Relaxed structures: Cmcm ZrGe2(021) on Fm-3m TaN(100)

3 cells of ZrGe2(021) on 10 of TaN(100), with [11-2] along [010]; the film is strained by +2.0% and −2.3% in the plane and +0.4% along its normal. The learned potential PET-MAD placed the film on the substrate, for up to three pairs of terminations. DFT then relaxed up to 6 Å on each side of the interface, with the rest of the substrate held and the rest of the film rigid, and the same atoms of each slab alone.

The interface (48 Ge, 60 N, 60 Ta and 24 Zr atoms), relaxed in r2SCAN+rVV10:
192
Lattice="-6.2063 6.2063 0 -9.3095 -6.2063 0 0 0 40.32" pbc="T T F"
N -9.587 -3.204 7.17
N -6.484 -3.204 7.17
N -12.69 -0.101 7.17
N -9.587 -0.101 7.17
N -6.484 -0.101 7.17
N -3.381 -0.101 7.17
N -0.277 -0.101 7.17
N -9.587 3.003 7.17
N -6.484 3.003 7.17
N -3.381 3.003 7.17
Ta -8.037 -4.759 7.531
Ta -11.14 -1.655 7.531
Ta -8.037 -1.655 7.531
Ta -4.934 -1.656 7.531
Ta -11.14 1.448 7.531
Ta -8.037 1.448 7.531
Ta -4.934 1.448 7.531
Ta -1.831 1.448 7.531
Ta -8.037 4.551 7.531
Ta -4.934 4.551 7.531
Ta -9.547 -3.182 9.457
Ta -6.444 -3.182 9.457
Ta -12.65 -0.079 9.457
Ta -9.547 -0.079 9.457
Ta -6.444 -0.078 9.457
Ta -3.341 -0.078 9.457
Ta -0.238 -0.079 9.457
Ta -9.547 3.025 9.457
Ta -6.444 3.025 9.457
Ta -3.341 3.025 9.457
N -7.995 -4.73 9.708
N -11.098 -1.627 9.708
N -7.995 -1.627 9.708
N -4.892 -1.627 9.708
N -11.098 1.476 9.708
N -7.995 1.476 9.708
N -4.892 1.476 9.708
N -1.789 1.476 9.708
N -7.995 4.58 9.708
N -4.892 4.58 9.708
N -9.61 -3.196 11.711
N -6.507 -3.196 11.711
N -12.714 -0.093 11.711
N -9.61 -0.093 11.711
N -6.507 -0.093 11.711
N -3.404 -0.093 11.711
N -0.301 -0.093 11.711
N -9.61 3.011 11.711
N -6.507 3.011 11.711
N -3.404 3.011 11.711
Ta -8.05 -4.745 11.923
Ta -11.154 -1.641 11.923
Ta -8.05 -1.641 11.923
Ta -4.947 -1.641 11.923
Ta -11.154 1.462 11.923
Ta -8.05 1.462 11.923
Ta -4.947 1.462 11.923
Ta -1.844 1.462 11.923
Ta -8.05 4.565 11.923
Ta -4.947 4.565 11.923
Ta -9.382 -3.241 13.915
Ta -6.252 -3.201 13.888
Ta -9.506 -0.295 13.909
Ta -6.243 -0.154 13.904
Ta -12.497 -0.147 13.912
Ta -3.221 -0.131 13.922
Ta -6.43 2.892 13.935
Ta -3.165 2.871 13.901
Ta -9.297 3.014 13.948
Ta -6.182 6.158 13.894
N -4.784 4.434 14.036
N -7.951 1.237 14.073
N -10.899 1.438 14.066
N -7.762 4.653 14.083
N -7.773 -4.728 14.189
N -11.027 -1.793 14.226
N -7.824 -1.687 14.185
N -4.698 -1.692 14.203
N -4.769 1.419 14.247
N -1.617 1.383 14.217
N -6.253 -3.309 16.139
N -9.515 -3.161 16.127
N -12.623 -0.05 16.148
N -9.534 2.9 16.146
N -6.385 -0.164 16.231
N -9.359 -0.144 16.186
N -3.204 -0.144 16.221
Ta -11.011 1.245 16.229
Ta -7.826 1.557 16.208
N -6.215 3.034 16.176
Ta -7.912 4.407 16.239
Ta -4.656 4.573 16.186
N -6.278 6.055 16.176
N -3.225 2.897 16.281
Ta -7.938 -4.623 16.385
Ta -7.862 -1.791 16.376
Ta -4.818 -1.719 16.425
Ta -11.056 -1.634 16.462
Ta -4.83 1.381 16.515
Ta -1.597 1.398 16.454
N -7.987 1.323 18.239
N -4.847 4.507 18.221
N -10.966 1.466 18.287
Ta -9.45 3.069 18.344
N -7.675 -4.906 18.432
Ta -6.341 -3.118 18.426
Ta -9.445 -0.355 18.403
Ta -0.175 -0.05 18.414
Ta -6.271 2.872 18.446
N -7.819 4.519 18.356
Ta -12.386 -0.271 18.468
Ta -3.289 -0.16 18.511
Ta -6.232 -0.034 18.5
Ta -3.131 3.014 18.531
Ta -9.427 -3.541 18.573
N -7.873 -1.695 18.607
N -10.829 -1.894 18.69
N -4.803 -1.656 18.663
N -1.813 1.354 18.684
N -4.667 1.452 18.878
Ge -13.321 -1.823 20.694
Ge -7.401 2.121 20.653
Ge -10.32 0.271 20.78
Ge -9.155 -4.987 20.95
Ge -2.909 -0.938 21.028
Ge -6.025 -3.057 21.072
Zr -4.555 1.562 21.401
Zr -10.685 -2.575 21.716
Zr -7.638 -0.558 21.712
Zr -6.49 4.698 21.958
Zr -12.7 0.511 22.064
Zr -9.621 2.629 22.082
Ge -4.97 -1.18 22.481
Ge -1.88 0.913 22.501
Ge -8.041 -3.28 22.575
Ge -6.802 1.743 23.045
Ge -13.041 -2.444 23.08
Ge -9.941 -0.335 23.137
Ge -14.389 -0.33 23.98
Ge -11.279 1.754 24.02
Ge -8.129 3.829 23.987
Ge -10.093 -3.571 24.33
Ge -6.98 -1.486 24.343
Ge -3.903 0.603 24.299
Zr -11.615 -1.206 25.087
Zr -8.486 0.9 25.081
Zr -5.404 2.954 25.081
Zr -7.469 -4.184 25.339
Zr -4.351 -2.093 25.316
Zr -1.264 -0.023 25.32
Ge -8.979 -1.817 26.046
Ge -5.876 0.252 26.046
Ge -2.773 2.321 26.046
Ge -13.997 -0.932 26.431
Ge -10.894 1.137 26.431
Ge -7.791 3.206 26.431
Ge -9.091 -5.092 27.355
Ge -5.988 -3.023 27.355
Ge -2.885 -0.954 27.355
Ge -11.003 -2.135 27.74
Ge -7.9 -0.067 27.74
Ge -4.797 2.002 27.74
Zr -12.523 0.222 28.434
Zr -9.42 2.291 28.434
Zr -6.317 4.36 28.434
Zr -8.373 -2.771 28.67
Zr -5.27 -0.702 28.67
Zr -2.167 1.366 28.67
Ge -13.001 -2.472 29.424
Ge -9.898 -0.403 29.424
Ge -6.795 1.666 29.424
Ge -14.864 0.406 29.863
Ge -11.761 2.475 29.863
Ge -8.658 4.543 29.863
Ge -9.954 -3.753 30.72
Ge -6.851 -1.685 30.72
Ge -3.748 0.384 30.72
Ge -11.962 -0.664 31.26
Ge -8.859 1.404 31.26
Ge -5.756 3.473 31.26
Zr -7.285 -4.478 31.857
Zr -4.181 -2.409 31.857
Zr -1.078 -0.34 31.857
Zr -9.294 -1.341 32.022
Zr -6.191 0.727 32.022
Zr -3.088 2.796 32.022
Ge -13.903 -1.117 32.877
Ge -10.8 0.951 32.877
Ge -7.697 3.02 32.877
Ge -9.829 -3.945 33.185
Ge -6.726 -1.876 33.185
Ge -3.623 0.193 33.185

The slab of Fm-3m TaN(100) alone (60 N and 60 Ta atoms), relaxed in r2SCAN+rVV10:
120
Lattice="-6.2063 6.2063 0 -9.3095 -6.2063 0 0 0 25.6" pbc="T T F"
N -9.587 -3.204 7.037
N -6.484 -3.204 7.037
N -12.69 -0.101 7.037
N -9.587 -0.101 7.037
N -6.484 -0.101 7.037
N -3.381 -0.101 7.037
N -0.277 -0.101 7.037
N -9.587 3.003 7.037
N -6.484 3.003 7.037
N -3.381 3.003 7.037
Ta -8.037 -4.759 7.398
Ta -11.14 -1.655 7.398
Ta -8.037 -1.655 7.398
Ta -4.934 -1.656 7.398
Ta -11.14 1.448 7.398
Ta -8.037 1.448 7.398
Ta -4.934 1.448 7.398
Ta -1.831 1.448 7.398
Ta -8.037 4.551 7.398
Ta -4.934 4.551 7.398
Ta -9.547 -3.182 9.323
Ta -6.444 -3.182 9.323
Ta -12.65 -0.079 9.323
Ta -9.547 -0.079 9.323
Ta -6.444 -0.078 9.323
Ta -3.341 -0.078 9.323
Ta -0.238 -0.079 9.323
Ta -9.547 3.025 9.323
Ta -6.444 3.025 9.323
Ta -3.341 3.025 9.323
N -7.995 -4.73 9.574
N -11.098 -1.627 9.574
N -7.995 -1.627 9.574
N -4.892 -1.627 9.574
N -11.098 1.476 9.574
N -7.995 1.476 9.574
N -4.892 1.476 9.574
N -1.789 1.476 9.574
N -7.995 4.58 9.574
N -4.892 4.58 9.574
N -9.61 -3.196 11.578
N -6.507 -3.196 11.578
N -12.714 -0.093 11.578
N -9.61 -0.093 11.578
N -6.507 -0.093 11.578
N -3.404 -0.093 11.578
N -0.301 -0.093 11.578
N -9.61 3.011 11.578
N -6.507 3.011 11.578
N -3.404 3.011 11.578
Ta -8.05 -4.745 11.789
Ta -11.154 -1.641 11.789
Ta -8.05 -1.641 11.789
Ta -4.947 -1.641 11.789
Ta -11.154 1.462 11.789
Ta -8.05 1.462 11.789
Ta -4.947 1.462 11.789
Ta -1.844 1.462 11.789
Ta -8.05 4.565 11.789
Ta -4.947 4.565 11.789
Ta -6.155 -3.326 13.75
Ta -9.258 -0.223 13.75
Ta -3.058 2.881 13.75
Ta -6.161 5.984 13.75
Ta -9.257 -3.317 13.751
Ta -12.36 -0.214 13.751
Ta -6.158 -0.214 13.752
Ta -3.048 -0.222 13.751
Ta -9.261 2.889 13.751
Ta -6.151 2.881 13.751
N -7.726 -4.867 14.038
N -10.829 -1.764 14.038
N -7.717 -1.764 14.042
N -4.62 -1.762 14.039
N -10.82 1.339 14.042
N -7.724 1.341 14.039
N -4.615 1.336 14.044
N -1.513 1.341 14.039
N -7.718 4.439 14.044
N -4.616 4.444 14.039
N -9.355 -3.269 16.022
N -6.236 -3.28 16.022
N -12.457 -0.166 16.022
N -9.339 -0.177 16.022
N -6.246 -0.167 16.027
N -3.131 -0.18 16.025
N -9.35 2.936 16.027
N -6.234 2.924 16.025
N -3.135 2.934 16.024
N -6.238 6.037 16.025
Ta -7.802 -4.824 16.242
Ta -10.906 -1.722 16.242
Ta -7.796 -1.741 16.242
Ta -4.7 -1.726 16.241
Ta -10.899 1.362 16.242
Ta -7.803 1.377 16.241
Ta -4.683 1.368 16.246
Ta -1.59 1.372 16.242
Ta -7.786 4.471 16.246
Ta -4.693 4.476 16.242
Ta -9.244 -3.384 18.163
Ta -6.141 -3.377 18.163
Ta -12.347 -0.281 18.163
Ta -9.244 -0.273 18.163
Ta -6.14 -0.278 18.164
Ta -3.043 -0.284 18.165
Ta -9.243 2.825 18.164
Ta -6.146 2.819 18.165
Ta -3.05 2.816 18.164
Ta -6.153 5.92 18.164
N -7.709 -4.928 18.554
N -10.812 -1.824 18.553
N -7.708 -1.82 18.564
N -4.601 -1.825 18.563
N -10.811 1.283 18.564
N -7.704 1.279 18.564
N -4.606 1.278 18.573
N -1.502 1.28 18.56
N -7.709 4.382 18.573
N -4.605 4.383 18.56

The strained slab of Cmcm ZrGe2(021) alone (48 Ge and 24 Zr atoms), relaxed in r2SCAN+rVV10:
72
Lattice="-6.2063 6.2063 0 -9.3095 -6.2063 0 0 0 25.6" pbc="T T F"
Ge -13.558 -1.676 6.532
Ge -10.455 0.393 6.532
Ge -7.351 2.462 6.532
Ge -9.48 -4.516 6.803
Ge -6.377 -2.447 6.803
Ge -3.273 -0.378 6.803
Zr -10.994 -2.209 7.681
Zr -7.891 -0.141 7.681
Zr -4.788 1.928 7.681
Zr -12.968 0.894 7.833
Zr -9.865 2.963 7.833
Zr -6.762 5.032 7.833
Ge -8.311 -2.882 8.435
Ge -5.208 -0.814 8.435
Ge -2.105 1.255 8.435
Ge -13.43 -1.859 8.968
Ge -10.327 0.21 8.968
Ge -7.224 2.279 8.968
Ge -14.713 0.163 9.822
Ge -11.61 2.232 9.822
Ge -8.507 4.301 9.822
Ge -10.375 -3.161 10.269
Ge -7.272 -1.093 10.269
Ge -4.169 0.976 10.269
Zr -11.9 -0.794 11.002
Zr -8.797 1.275 11.002
Zr -5.694 3.343 11.002
Zr -7.746 -3.789 11.263
Zr -4.643 -1.72 11.263
Zr -1.54 0.349 11.263
Ge -9.267 -1.427 11.956
Ge -6.164 0.641 11.956
Ge -3.061 2.71 11.956
Ge -14.285 -0.542 12.341
Ge -11.181 1.527 12.341
Ge -8.078 3.595 12.341
Ge -9.378 -4.702 13.265
Ge -6.275 -2.634 13.265
Ge -3.172 -0.565 13.265
Ge -11.291 -1.746 13.65
Ge -8.188 0.323 13.65
Ge -5.084 2.391 13.65
Zr -12.811 0.612 14.344
Zr -9.708 2.68 14.344
Zr -6.605 4.749 14.344
Zr -8.661 -2.382 14.58
Zr -5.558 -0.313 14.58
Zr -2.455 1.756 14.58
Ge -13.289 -2.082 15.334
Ge -10.186 -0.013 15.334
Ge -7.082 2.055 15.334
Ge -8.945 -5.411 15.773
Ge -5.842 -3.342 15.773
Ge -2.739 -1.274 15.773
Ge -10.242 -3.364 16.63
Ge -7.139 -1.295 16.63
Ge -4.036 0.774 16.63
Ge -12.25 -0.275 17.169
Ge -9.146 1.794 17.169
Ge -6.043 3.863 17.169
Zr -7.572 -4.088 17.767
Zr -4.469 -2.019 17.767
Zr -1.366 0.049 17.767
Zr -9.582 -0.952 17.931
Zr -6.479 1.117 17.931
Zr -3.376 3.186 17.931
Ge -14.191 -0.728 18.787
Ge -11.088 1.341 18.787
Ge -7.985 3.41 18.787
Ge -10.116 -3.555 19.095
Ge -7.013 -1.487 19.095
Ge -3.91 0.582 19.095
